Relaxed structures from a DFT study of the Σ5 (001) twist grain boundary in fcc Rh

They can include metastable forms and reference structures, such as a clean host or a free molecule. Learned potentials proposed many of the starting structures, and made any amorphous part.

One form of the boundary (Rh75), relaxed in r2SCAN:
75
Lattice="6.0093 0 0.0006 0 6.0093 -0.0008 -0.6088 1.7954 29.0117" pbc="T T T"
Rh 4.507 4.507 0.943
Rh 3.306 0.895 0.952
Rh 5.708 2.11 0.952
Rh 2.11 3.306 0.952
Rh 0.895 5.708 0.952
Rh 5.108 0.309 2.85
Rh 3.905 2.697 2.849
Rh 0.308 3.906 2.849
Rh 2.696 5.109 2.849
Rh 1.502 1.503 2.85
Rh 4.507 4.507 4.726
Rh 3.292 0.905 4.763
Rh 5.721 2.101 4.763
Rh 2.1 3.293 4.763
Rh 0.905 5.722 4.763
Rh 3.927 2.72 6.582
Rh 0.285 3.928 6.582
Rh 2.72 5.087 6.581
Rh 5.086 6.294 6.581
Rh 1.502 1.502 6.83
Rh 4.505 4.502 8.626
Rh 5.722 0.917 8.876
Rh 3.288 2.076 8.875
Rh 0.921 3.283 8.874
Rh 2.078 5.719 8.875
Rh 1.498 1.497 10.732
Rh 5.102 2.712 10.694
Rh 2.714 3.902 10.695
Rh 0.288 5.098 10.695
Rh 3.908 6.292 10.692
Rh 5.699 0.893 12.604
Rh 3.311 2.1 12.604
Rh 0.897 3.307 12.609
Rh 4.505 4.5 12.605
Rh 2.102 5.695 12.604
Rh 1.507 1.497 14.51
Rh 5.112 2.692 14.506
Rh 2.702 3.9 14.506
Rh 0.291 5.109 14.506
Rh 3.897 6.304 14.502
Rh 3.301 2.106 16.408
Rh 0.899 3.301 16.407
Rh 4.506 4.493 16.403
Rh 2.093 5.701 16.408
Rh -0.296 6.908 16.408
Rh 1.496 1.509 18.32
Rh 5.116 2.703 18.318
Rh 2.69 3.898 18.317
Rh 0.301 5.088 18.318
Rh 3.905 6.304 18.28
Rh 3.325 2.082 20.137
Rh 4.482 4.517 20.138
Rh 2.115 5.725 20.137
Rh -0.319 6.884 20.136
Rh 0.899 3.299 20.386
Rh 3.901 6.299 22.182
Rh 0.318 1.506 22.431
Rh 2.684 2.714 22.431
Rh 5.118 3.873 22.43
Rh 1.477 5.081 22.43
Rh 4.499 2.079 24.249
Rh 3.304 4.508 24.249
Rh -0.318 5.7 24.249
Rh 2.111 6.896 24.249
Rh 0.897 3.294 24.286
Rh 2.707 2.692 26.163
Rh 5.095 3.895 26.163
Rh 1.498 5.104 26.163
Rh 3.901 6.298 26.162
Rh 0.295 7.492 26.162
Rh 4.509 2.093 28.06
Rh 0.897 3.294 28.069
Rh 3.294 4.495 28.06
Rh -0.305 5.691 28.06
Rh 2.098 6.906 28.06

One form of the boundary (Rh150), relaxed in r2SCAN:
150
Lattice="12.0186 0 -0.0006 0 6.0093 0.0002 -5.4132 1.7895 29.0233" pbc="T T T"
Rh 3.008 0.007 0.009
Rh 11.422 1.203 0.004
Rh 1.807 2.412 0.003
Rh 7.814 2.398 0.001
Rh 4.203 3.612 -0.001
Rh 10.211 3.598 -0.003
Rh 6.607 4.801 0.003
Rh 1.203 0.606 1.894
Rh 7.2 0.588 1.904
Rh 3.612 1.805 1.908
Rh 9.618 1.793 1.896
Rh -0.005 3.016 1.896
Rh 6.007 3.003 1.909
Rh 2.416 4.219 1.903
Rh 8.41 4.202 1.896
Rh 4.809 5.409 1.904
Rh 10.814 5.408 1.894
Rh -0.595 1.203 3.789
Rh 5.401 1.187 3.826
Rh 1.795 2.398 3.787
Rh 7.82 2.41 3.789
Rh 4.215 3.619 3.826
Rh 10.208 3.605 3.792
Rh 0.606 4.811 3.783
Rh 6.611 4.806 3.826
Rh 3.004 6.012 3.823
Rh 9.009 6.007 3.785
Rh 7.228 0.621 5.64
Rh 3.594 1.827 5.64
Rh 6.022 2.981 5.64
Rh 2.388 4.189 5.637
Rh 1.235 0.616 5.731
Rh 9.604 1.81 5.688
Rh 0.011 2.998 5.688
Rh 8.379 4.191 5.735
Rh 10.817 5.408 5.654
Rh 4.808 5.408 5.888
Rh -0.601 1.197 7.51
Rh 10.216 3.61 7.51
Rh 0.528 4.835 7.507
Rh 9.087 5.984 7.505
Rh 1.804 2.407 7.731
Rh 7.813 2.394 7.73
Rh 4.205 1.191 7.953
Rh 5.409 3.602 7.952
Rh 3.077 4.825 7.959
Rh 6.536 5.974 7.953
Rh -1.204 5.404 9.575
Rh 2.367 0.61 9.73
Rh 7.242 4.185 9.73
Rh 8.394 0.614 9.823
Rh 0.009 1.823 9.823
Rh 6.019 1.802 9.773
Rh 3.593 2.991 9.777
Rh 9.599 2.975 9.82
Rh 1.217 4.181 9.825
Rh 4.806 5.404 9.806
Rh -1.799 1.183 11.637
Rh -0.614 3.615 11.636
Rh 9.009 4.799 11.636
Rh 0.598 6.005 11.636
Rh 4.2 1.196 11.67
Rh 1.808 2.391 11.674
Rh 7.802 2.403 11.673
Rh 5.414 3.597 11.671
Rh 2.998 4.805 11.678
Rh 6.614 6 11.677
Rh -0.008 1.8 13.547
Rh 6.003 1.78 13.569
Rh -2.405 3.003 13.557
Rh 3.61 3.007 13.56
Rh 1.183 4.215 13.556
Rh 7.207 4.196 13.567
Rh -1.204 5.408 13.558
Rh 4.804 5.396 13.57
Rh 2.404 6.608 13.565
Rh 8.424 6.591 13.559
Rh -1.82 1.209 15.464
Rh 4.2 1.192 15.458
Rh 1.8 2.404 15.453
Rh 7.808 2.391 15.465
Rh -0.603 3.604 15.456
Rh 5.421 3.585 15.467
Rh 2.994 4.793 15.463
Rh 9.009 4.797 15.466
Rh 0.601 6.02 15.454
Rh 6.612 6 15.476
Rh -0.01 1.8 17.346
Rh 3.606 2.994 17.345
Rh 4.796 5.409 17.349
Rh 6.006 1.795 17.387
Rh -2.405 3 17.387
Rh 1.19 4.203 17.352
Rh 7.218 4.185 17.387
Rh -1.198 5.397 17.35
Rh 2.404 6.604 17.353
Rh 8.403 6.617 17.386
Rh 1.797 2.396 19.217
Rh 5.387 3.619 19.198
Rh -2.995 4.825 19.203
Rh 3.011 4.809 19.247
Rh 0.585 5.997 19.25
Rh 6.595 5.976 19.2
Rh -1.79 7.185 19.2
Rh -0.639 3.615 19.293
Rh 4.237 7.19 19.293
Rh 7.808 2.396 19.448
Rh 0.068 1.826 21.07
Rh 3.527 2.975 21.064
Rh 1.195 4.198 21.071
Rh 2.399 6.608 21.07
Rh -1.209 5.406 21.293
Rh 4.8 5.393 21.292
Rh -2.483 1.816 21.518
Rh 6.076 2.964 21.516
Rh -3.612 4.189 21.513
Rh 7.205 6.603 21.513
Rh 1.796 2.391 23.135
Rh -1.775 3.608 23.288
Rh 6.593 4.802 23.335
Rh -3 5.989 23.335
Rh 5.369 7.183 23.292
Rh -4.213 2.392 23.369
Rh 4.216 3.611 23.386
Rh 0.582 4.819 23.383
Rh 3.01 5.973 23.383
Rh -0.624 7.178 23.383
Rh -2.405 1.793 25.238
Rh 3.6 1.788 25.2
Rh -0.007 2.993 25.197
Rh 5.998 2.989 25.24
Rh -3.604 4.194 25.231
Rh 2.389 4.181 25.197
Rh -1.216 5.39 25.234
Rh 4.809 5.401 25.236
Rh 1.203 6.612 25.197
Rh 7.198 6.597 25.234
Rh -4.21 2.391 27.129
Rh 1.795 2.391 27.119
Rh -1.806 3.598 27.127
Rh 4.188 3.581 27.12
Rh 0.597 4.797 27.114
Rh 6.609 4.784 27.127
Rh -3.014 6.007 27.127
Rh 2.992 5.995 27.115
Rh -0.596 7.212 27.119
Rh 5.401 7.194 27.129
Rh -0.003 2.999 29.02
Rh -4.818 6.597 29.019
Rh 3.596 7.792 29.014

One form of the boundary (Rh140), relaxed in r2SCAN:
140
Lattice="6.0093 6.0093 -0.0003 -6.0093 6.0093 0.0003 -1.1939 0 27.1346" pbc="T T T"
Rh 3.92 5.721 0.947
Rh 0.313 6.905 0.948
Rh 2.704 8.111 0.944
Rh 0.296 0.916 0.951
Rh -0.912 3.311 0.953
Rh -4.515 4.494 0.953
Rh 1.518 4.519 0.95
Rh -2.118 5.707 0.955
Rh -3.312 8.114 0.955
Rh -0.898 9.293 0.95
Rh 0.893 2.713 2.833
Rh 3.31 3.915 2.832
Rh -0.299 5.112 2.843
Rh -3.915 6.302 2.834
Rh -1.498 7.507 2.834
Rh -0.301 11.113 2.843
Rh -1.509 1.507 2.876
Rh -2.71 3.897 2.876
Rh 2.112 6.319 2.876
Rh 0.91 8.705 2.877
Rh -0.893 3.333 4.698
Rh -4.535 4.515 4.7
Rh 3.932 5.7 4.697
Rh 0.291 6.884 4.701
Rh -3.306 8.112 4.686
Rh 0.265 0.903 4.755
Rh 1.504 4.54 4.75
Rh -2.105 5.674 4.752
Rh -0.868 9.314 4.751
Rh 2.703 8.112 4.929
Rh 0.97 2.709 6.529
Rh 3.309 3.838 6.53
Rh -3.909 6.378 6.529
Rh -1.568 7.508 6.527
Rh -0.299 5.109 6.784
Rh -0.299 11.119 6.784
Rh -1.568 2.709 7.038
Rh -3.906 3.838 7.037
Rh 3.311 6.378 7.038
Rh 0.97 7.508 7.04
Rh -3.301 8.112 8.638
Rh -0.862 0.903 8.812
Rh -2.102 4.54 8.817
Rh 1.508 5.674 8.815
Rh 0.27 9.314 8.816
Rh 0.295 3.333 8.869
Rh 3.937 4.515 8.867
Rh -4.529 5.7 8.87
Rh -0.889 6.884 8.867
Rh 2.708 8.112 8.881
Rh 0.911 1.507 10.691
Rh -1.491 2.713 10.734
Rh -3.907 3.915 10.735
Rh 2.113 3.897 10.692
Rh -0.299 5.112 10.724
Rh -2.71 6.319 10.691
Rh 3.317 6.302 10.733
Rh 0.901 7.507 10.734
Rh -1.508 8.705 10.69
Rh -0.297 11.113 10.725
Rh -0.894 0.916 12.616
Rh 0.315 3.311 12.615
Rh -2.116 4.519 12.617
Rh 3.917 4.494 12.614
Rh -4.518 5.721 12.621
Rh 1.52 5.707 12.612
Rh -0.911 6.905 12.619
Rh -3.302 8.111 12.623
Rh 2.715 8.114 12.612
Rh 0.3 9.293 12.617
Rh -1.495 2.726 14.518
Rh -3.91 3.905 14.523
Rh 2.107 3.908 14.511
Rh -0.284 5.114 14.516
Rh -2.715 6.312 14.522
Rh 3.322 6.298 14.514
Rh -5.112 7.525 14.521
Rh 0.921 7.5 14.518
Rh -1.51 8.707 14.52
Rh -0.301 11.102 14.519
Rh -0.899 0.905 16.41
Rh 0.313 3.314 16.445
Rh -2.096 4.512 16.401
Rh -4.512 5.717 16.402
Rh 1.515 5.699 16.443
Rh -0.897 6.907 16.41
Rh -3.308 8.122 16.443
Rh 2.712 8.104 16.4
Rh 0.295 9.306 16.401
Rh -2.106 10.512 16.444
Rh -1.466 2.705 18.318
Rh -3.903 3.907 18.253
Rh -0.307 5.135 18.268
Rh -2.703 6.345 18.319
Rh 3.334 6.318 18.265
Rh -5.132 7.503 18.267
Rh 0.907 7.479 18.318
Rh -1.49 8.686 18.265
Rh -0.333 11.115 18.323
Rh 2.106 3.906 18.497
Rh -2.165 4.511 20.094
Rh -4.506 5.641 20.097
Rh 2.711 8.18 20.098
Rh 0.373 9.31 20.096
Rh -0.896 0.899 20.351
Rh -0.896 6.91 20.351
Rh 0.373 4.511 20.608
Rh 2.714 5.641 20.605
Rh -4.504 8.18 20.604
Rh -2.165 9.31 20.605
Rh -3.899 3.906 22.205
Rh -0.327 2.705 22.384
Rh 2.11 3.907 22.449
Rh -1.486 5.135 22.434
Rh -5.127 6.318 22.437
Rh 0.91 6.345 22.383
Rh -2.699 7.479 22.384
Rh 3.34 7.503 22.435
Rh -0.302 8.686 22.437
Rh -1.46 11.115 22.379
Rh -0.894 0.905 24.292
Rh -2.105 3.314 24.257
Rh 0.303 4.512 24.301
Rh -3.308 5.699 24.259
Rh 2.72 5.717 24.3
Rh -0.896 6.907 24.292
Rh -4.505 8.104 24.302
Rh 1.515 8.122 24.259
Rh -2.088 9.306 24.301
Rh 0.314 10.512 24.258
Rh -0.297 2.726 26.184
Rh -3.9 3.908 26.191
Rh 2.117 3.905 26.179
Rh -1.509 5.114 26.186
Rh -5.115 6.298 26.188
Rh 0.922 6.312 26.18
Rh -2.713 7.5 26.184
Rh 3.32 7.525 26.181
Rh -0.283 8.707 26.182
Rh -1.491 11.102 26.183

One form of the boundary (Rh75), relaxed in r2SCAN:
75
Lattice="6.0093 0 -0.0012 0 6.0093 -0.0009 -1.7892 2.9949 29.0129" pbc="T T T"
Rh 0 0 0
Rh 2.411 1.208 0
Rh 4.809 2.399 -0.004
Rh 1.195 3.606 0.004
Rh 3.593 4.796 0
Rh 4.205 0.593 1.897
Rh 0.609 1.8 1.902
Rh 2.997 3.007 1.902
Rh 5.409 4.215 1.902
Rh 1.803 5.409 1.901
Rh 2.4 1.188 3.812
Rh 4.806 2.403 3.775
Rh 1.206 3.617 3.814
Rh 3.596 4.812 3.812
Rh 0.012 6.007 3.811
Rh 4.228 0.617 5.632
Rh 0.586 1.824 5.631
Rh 3.02 2.983 5.63
Rh 5.386 4.191 5.631
Rh 1.804 5.408 5.879
Rh 4.81 2.397 7.675
Rh 1.227 1.18 7.923
Rh 2.386 3.614 7.927
Rh 0.02 4.822 7.925
Rh 3.594 5.98 7.924
Rh 3.021 1.8 9.744
Rh 0.593 2.993 9.744
Rh 4.214 4.188 9.744
Rh -0.601 6.615 9.743
Rh 1.806 5.402 9.781
Rh 4.813 2.397 11.658
Rh 2.409 3.59 11.655
Rh -0.006 4.798 11.657
Rh 3.618 6.006 11.657
Rh 1.204 7.21 11.658
Rh 3.009 1.788 13.554
Rh 0.604 3.004 13.555
Rh 4.205 4.199 13.554
Rh 1.806 5.402 13.558
Rh -0.59 6.604 13.56
Rh 4.805 2.396 15.453
Rh 2.408 3.597 15.455
Rh 0.01 4.8 15.459
Rh 3.611 5.996 15.458
Rh 1.205 7.211 15.459
Rh 0.597 2.994 17.356
Rh 4.22 4.201 17.356
Rh 1.805 5.409 17.358
Rh -0.598 6.603 17.355
Rh 3.011 7.798 17.355
Rh 2.409 3.598 19.232
Rh 4.815 2.384 19.27
Rh 0 4.812 19.269
Rh 3.622 6.007 19.269
Rh 1.193 7.2 19.269
Rh 0.62 3.02 21.089
Rh 4.195 4.178 21.088
Rh 1.829 5.385 21.086
Rh 2.988 7.82 21.09
Rh -0.595 6.602 21.338
Rh 2.411 3.592 23.134
Rh -1.172 4.808 23.382
Rh 1.194 6.016 23.383
Rh 3.628 7.176 23.382
Rh -0.014 8.383 23.381
Rh 4.203 2.993 25.202
Rh 0.619 4.187 25.201
Rh 3.008 5.382 25.199
Rh -0.591 6.596 25.238
Rh 1.814 7.812 25.201
Rh 2.412 3.59 27.112
Rh -1.195 4.785 27.111
Rh 1.217 5.993 27.111
Rh 3.605 7.199 27.111
Rh 0.01 8.407 27.116

One form of the boundary (Rh150), relaxed in r2SCAN:
150
Lattice="6.0093 0 -0.0003 0 12.0186 0.0006 3.017 -0.6043 29.0238" pbc="T T T"
Rh 3.005 0 0
Rh 5.406 1.209 0.004
Rh 4.192 3.609 -0.001
Rh 0.592 4.809 0.003
Rh 3.005 6.009 0
Rh 5.416 7.212 -0.003
Rh 1.816 8.411 0.002
Rh 4.213 9.613 0.007
Rh 1.203 0.601 1.893
Rh 3.596 1.801 1.897
Rh 6.004 3.008 1.895
Rh 2.39 4.22 1.905
Rh 4.805 5.412 1.909
Rh 1.203 6.609 1.906
Rh 3.608 7.807 1.907
Rh 6.023 8.999 1.904
Rh 2.408 10.214 1.895
Rh 4.817 11.422 1.894
Rh 3.007 -0.008 3.789
Rh 5.406 1.209 3.788
Rh 1.801 2.409 3.784
Rh 4.213 3.598 3.791
Rh 0.598 4.807 3.827
Rh 2.992 6.017 3.826
Rh 5.423 7.202 3.827
Rh 1.805 8.413 3.826
Rh 4.202 9.622 3.786
Rh 0.604 10.813 3.781
Rh 2.422 4.19 5.64
Rh 4.783 5.395 5.645
Rh 3.631 7.824 5.641
Rh 5.991 9.031 5.638
Rh 1.202 0.602 5.652
Rh 3.612 1.814 5.687
Rh 5.995 3.038 5.733
Rh 2.421 10.183 5.731
Rh 4.801 11.407 5.686
Rh 1.204 6.61 5.887
Rh 3.002 -0.001 7.509
Rh 5.412 1.201 7.509
Rh 1.776 2.33 7.507
Rh 6.638 10.89 7.503
Rh 4.202 3.606 7.734
Rh 4.217 9.615 7.729
Rh 1.783 4.88 7.959
Rh 5.419 6.01 7.955
Rh 3.006 7.212 7.954
Rh 6.644 8.341 7.955
Rh 1.209 0.6 9.574
Rh 6 4.174 9.732
Rh 2.424 9.047 9.73
Rh 4.788 1.814 9.821
Rh 2.428 3.02 9.825
Rh 3.618 5.396 9.777
Rh 1.208 6.611 9.811
Rh 4.806 7.824 9.773
Rh 5.997 10.2 9.823
Rh 3.636 11.404 9.82
Rh 5.428 0.006 11.635
Rh 2.994 1.192 11.638
Rh 6.612 2.401 11.636
Rh 1.811 10.815 11.636
Rh 4.219 3.612 11.674
Rh 1.805 4.802 11.68
Rh 5.412 6.002 11.671
Rh 3.012 7.221 11.67
Rh 6.619 8.418 11.679
Rh 4.207 9.609 11.672
Rh 7.209 0.599 13.561
Rh 4.805 1.798 13.555
Rh 2.395 2.99 13.553
Rh 6.009 4.199 13.565
Rh 3.603 5.418 13.564
Rh 7.218 6.611 13.564
Rh 4.829 7.807 13.568
Rh 2.421 9.015 13.569
Rh 6.028 10.225 13.56
Rh 3.613 11.421 13.555
Rh 5.412 -0.005 15.469
Rh 2.997 1.191 15.464
Rh 6.603 2.4 15.455
Rh 4.196 3.609 15.456
Rh 1.807 4.805 15.46
Rh 5.422 5.998 15.46
Rh 3.016 7.216 15.459
Rh 6.63 8.426 15.471
Rh 4.22 9.617 15.469
Rh 1.815 10.817 15.463
Rh 2.406 2.997 17.345
Rh 7.22 6.614 17.344
Rh 7.214 0.6 17.388
Rh 4.817 1.807 17.352
Rh 6.012 4.195 17.353
Rh 3.613 5.413 17.353
Rh 4.806 7.804 17.35
Rh 2.412 9.015 17.388
Rh 6.03 10.224 17.386
Rh 3.597 11.41 17.389
Rh 5.389 0.011 19.204
Rh 3.027 1.216 19.201
Rh 7.817 4.805 19.213
Rh 5.407 6.019 19.247
Rh 6.597 8.396 19.199
Rh 4.237 9.602 19.203
Rh 6.6 2.369 19.294
Rh 4.219 3.592 19.251
Rh 3.025 7.242 19.292
Rh 7.816 10.816 19.45
Rh 2.381 3.075 21.069
Rh 6.019 4.204 21.07
Rh 3.606 5.406 21.069
Rh 7.242 6.535 21.065
Rh 4.808 1.801 21.295
Rh 4.823 7.81 21.29
Rh 2.387 0.526 21.521
Rh 7.249 9.086 21.517
Rh 3.612 10.215 21.515
Rh 6.023 11.416 21.515
Rh 7.821 4.806 23.137
Rh 4.223 0.009 23.338
Rh 6.604 1.233 23.293
Rh 3.03 8.378 23.291
Rh 5.413 9.602 23.337
Rh 3.034 2.385 23.386
Rh 5.394 3.592 23.383
Rh 4.242 6.02 23.379
Rh 6.603 7.226 23.384
Rh 7.823 10.814 23.372
Rh 8.421 0.603 25.243
Rh 4.823 1.794 25.238
Rh 7.219 3.003 25.198
Rh 3.602 4.213 25.197
Rh 6.033 5.399 25.198
Rh 8.427 6.609 25.197
Rh 4.812 7.817 25.233
Rh 7.224 9.007 25.24
Rh 3.619 10.207 25.236
Rh 6.018 11.423 25.235
Rh 4.207 -0.007 27.13
Rh 6.617 1.202 27.129
Rh 3.002 2.417 27.12
Rh 5.417 3.609 27.117
Rh 7.822 4.807 27.118
Rh 4.219 6.004 27.115
Rh 6.635 7.196 27.119
Rh 3.021 8.408 27.129
Rh 5.429 9.614 27.127
Rh 7.822 10.814 27.131
Rh 4.811 1.803 29.017
Rh 3.619 10.207 29.02

The boundary's supercell (Rh150), relaxed in r2SCAN:
150
Lattice="6.0093 6.0093 0 -6.0093 6.0093 0 -1.7949 2.9904 29.013" pbc="T T T"
Rh 0 0 0
Rh 1.196 3.606 0.003
Rh -2.41 4.801 -0.001
Rh 3.599 4.801 -0.001
Rh 0 6.009 0
Rh -3.599 7.217 0.001
Rh 2.41 7.217 0.001
Rh 1.196 9.615 0.003
Rh 0.608 1.8 1.902
Rh -0.6 4.215 1.902
Rh -4.206 5.409 1.902
Rh 1.803 5.409 1.903
Rh -1.805 6.602 1.897
Rh 4.204 6.602 1.897
Rh 0.608 7.81 1.902
Rh -3.012 9.016 1.902
Rh 2.997 9.016 1.902
Rh -0.6 10.224 1.902
Rh -1.205 2.403 3.773
Rh 1.205 3.617 3.815
Rh -2.414 4.811 3.813
Rh 3.595 4.811 3.812
Rh 0.011 6.006 3.813
Rh -3.61 7.196 3.812
Rh 2.399 7.197 3.812
Rh -1.205 8.412 3.773
Rh 1.205 9.626 3.815
Rh 0.011 12.015 3.812
Rh 0.584 1.823 5.631
Rh -0.626 4.189 5.633
Rh -1.782 6.627 5.633
Rh 4.227 6.627 5.633
Rh 0.584 7.832 5.631
Rh -2.991 8.992 5.631
Rh 3.019 8.992 5.631
Rh -0.626 10.199 5.633
Rh -4.208 5.409 5.877
Rh 1.803 5.409 5.876
Rh -1.196 2.401 7.677
Rh -1.197 8.411 7.677
Rh 0.022 4.826 7.925
Rh -2.412 5.98 7.925
Rh 3.597 5.98 7.925
Rh -4.779 7.191 7.923
Rh 1.23 7.191 7.923
Rh -3.623 9.628 7.927
Rh 2.386 9.628 7.927
Rh 0.022 10.835 7.926
Rh 0.593 2.994 9.743
Rh -1.794 4.19 9.743
Rh -0.599 6.617 9.744
Rh -2.987 7.811 9.744
Rh 3.022 7.811 9.743
Rh 0.592 9.003 9.743
Rh -1.795 10.199 9.744
Rh -0.599 12.625 9.744
Rh -4.203 5.403 9.782
Rh 1.807 5.403 9.782
Rh -1.195 2.398 11.658
Rh -0.003 4.799 11.659
Rh -2.391 6.007 11.657
Rh 3.618 6.007 11.657
Rh -4.804 7.211 11.658
Rh 1.205 7.211 11.658
Rh -1.195 8.408 11.658
Rh -3.6 9.601 11.655
Rh 2.41 9.601 11.655
Rh -0.003 10.808 11.659
Rh 0.604 3.004 13.555
Rh -1.804 4.199 13.554
Rh -4.203 5.402 13.558
Rh 1.807 5.403 13.558
Rh -0.591 6.604 13.56
Rh -2.999 7.798 13.554
Rh 3.01 7.798 13.554
Rh 0.604 9.013 13.555
Rh -1.805 10.208 13.554
Rh -0.591 12.613 13.56
Rh -1.204 2.396 15.453
Rh 0.01 4.801 15.459
Rh -2.399 5.996 15.458
Rh -4.805 7.211 15.459
Rh 1.204 7.211 15.459
Rh -1.204 8.405 15.453
Rh -3.602 9.606 15.455
Rh 2.408 9.607 15.455
Rh 0.01 10.81 15.459
Rh -2.399 12.005 15.458
Rh -1.791 4.201 17.354
Rh -4.205 5.408 17.358
Rh 1.805 5.408 17.358
Rh -0.6 6.601 17.355
Rh -3 7.798 17.355
Rh 3.009 7.798 17.355
Rh -5.413 9.002 17.356
Rh 0.596 9.002 17.356
Rh -1.792 10.21 17.354
Rh -0.6 12.611 17.355
Rh -3.602 9.606 19.231
Rh 2.408 9.606 19.231
Rh -1.196 2.383 19.269
Rh 0 4.81 19.269
Rh -2.387 6.006 19.27
Rh -4.817 7.198 19.27
Rh 1.192 7.198 19.269
Rh -1.195 8.392 19.269
Rh 0 10.819 19.269
Rh -2.387 12.015 19.27
Rh -1.817 4.174 21.087
Rh -4.181 5.381 21.086
Rh 1.828 5.381 21.086
Rh -3.025 7.818 21.09
Rh 2.984 7.818 21.09
Rh -5.392 9.029 21.088
Rh 0.618 9.029 21.088
Rh -1.817 10.183 21.088
Rh -0.598 6.598 21.336
Rh -0.599 12.608 21.336
Rh -3.598 9.6 23.137
Rh 2.414 9.599 23.136
Rh -1.169 4.81 23.38
Rh -4.813 6.017 23.382
Rh 1.196 6.017 23.382
Rh -2.379 7.177 23.382
Rh -6.022 8.382 23.38
Rh -0.013 8.382 23.38
Rh -1.169 10.82 23.38
Rh -2.379 13.186 23.382
Rh -1.806 2.994 25.201
Rh -3 5.383 25.198
Rh -0.59 6.597 25.24
Rh -4.194 7.812 25.201
Rh 1.815 7.813 25.201
Rh -1.806 9.003 25.2
Rh -5.39 10.198 25.201
Rh 0.619 10.198 25.2
Rh -3 11.392 25.198
Rh -0.59 12.606 25.24
Rh -1.195 4.785 27.111
Rh -4.792 5.993 27.111
Rh 1.217 5.993 27.111
Rh -2.403 7.199 27.111
Rh -5.999 8.407 27.116
Rh 0.01 8.407 27.116
Rh -3.598 9.6 27.11
Rh 2.411 9.6 27.111
Rh -1.195 10.794 27.111
Rh -2.403 13.209 27.111
Rh -2.99 5.394 29.01
Rh -2.99 11.403 29.01
